Relaxed point defects in Zr2GaC (P63/mmc)

Each is one defect in a periodic cell, named by the atoms that it adds and removes. Nearby atoms may have rearranged, and its site needn't be the most stable one. Unless it was free, the lattice is the bulk crystal's, which may come from another functional.

Se in place of one C atom (C17Ga18SeZr36), relaxed in r2SCAN:
72
Lattice="-9.997 0 0 4.9985 -8.6577 0 0 0 14.1505" pbc="T T T"
C -3.33 -5.768 0
C 3.33 -5.768 0
C -4.998 -2.886 0.022
C -1.669 -2.89 0
C 1.669 -2.89 0
C -6.66 0 0
C -3.337 0 0
Se 0 0 0
Zr 0 -7.693 1.258
Zr -4.998 -4.795 1.272
Zr -1.664 -4.811 1.258
Zr 1.664 -4.811 1.258
Zr -6.652 -1.931 1.272
Zr -3.345 -1.931 1.272
Zr -3.172 -7.603 1.379
Zr 3.172 -7.603 1.379
Zr 0 -2.109 1.379
Ga -4.998 -6.714 3.549
Ga -6.663 -3.847 3.536
Ga -3.334 -3.847 3.536
Ga -8.314 -0.972 3.549
Ga -4.998 -0.964 3.536
Ga -1.683 -0.972 3.549
Ga -1.562 -6.673 3.574
Ga 1.562 -6.673 3.574
Ga 0 -3.969 3.574
Zr -3.33 -7.695 5.802
Zr 0 -7.697 5.826
Zr 3.33 -7.695 5.802
Zr -4.998 -4.812 5.81
Zr -1.668 -4.809 5.826
Zr 1.668 -4.809 5.826
Zr -6.667 -1.923 5.81
Zr -3.33 -1.923 5.81
Zr 0 -1.926 5.802
C -3.336 -5.777 7.075
C 0 -5.772 7.089
C 3.336 -5.777 7.075
C -4.998 -2.886 7.061
C -1.663 -2.88 7.075
C 1.663 -2.88 7.075
C -6.671 0 7.075
C -3.326 0 7.075
C 0 0 7.075
Zr -4.998 -6.732 8.348
Zr -1.668 -6.735 8.34
Zr 1.668 -6.735 8.34
Zr -6.666 -3.849 8.325
Zr -3.331 -3.849 8.325
Zr 0 -3.846 8.34
Zr -8.329 -0.963 8.348
Zr -4.998 -0.96 8.325
Zr -1.668 -0.963 8.348
Ga -3.315 -7.686 10.601
Ga 0 -7.694 10.615
Ga 3.315 -7.686 10.601
Ga -1.665 -4.811 10.615
Ga 1.665 -4.811 10.615
Ga -4.998 -4.689 10.576
Ga -6.56 -1.984 10.576
Ga -3.437 -1.984 10.576
Ga 0 -1.943 10.601
Zr -4.998 -6.549 12.772
Zr -8.171 -1.054 12.772
Zr -1.826 -1.054 12.772
Zr -1.653 -6.726 12.878
Zr 1.653 -6.726 12.878
Zr 0 -3.863 12.878
Zr -6.662 -3.846 12.893
Zr -3.335 -3.846 12.893
Zr -4.998 -0.965 12.893
C 0 -5.772 14.128
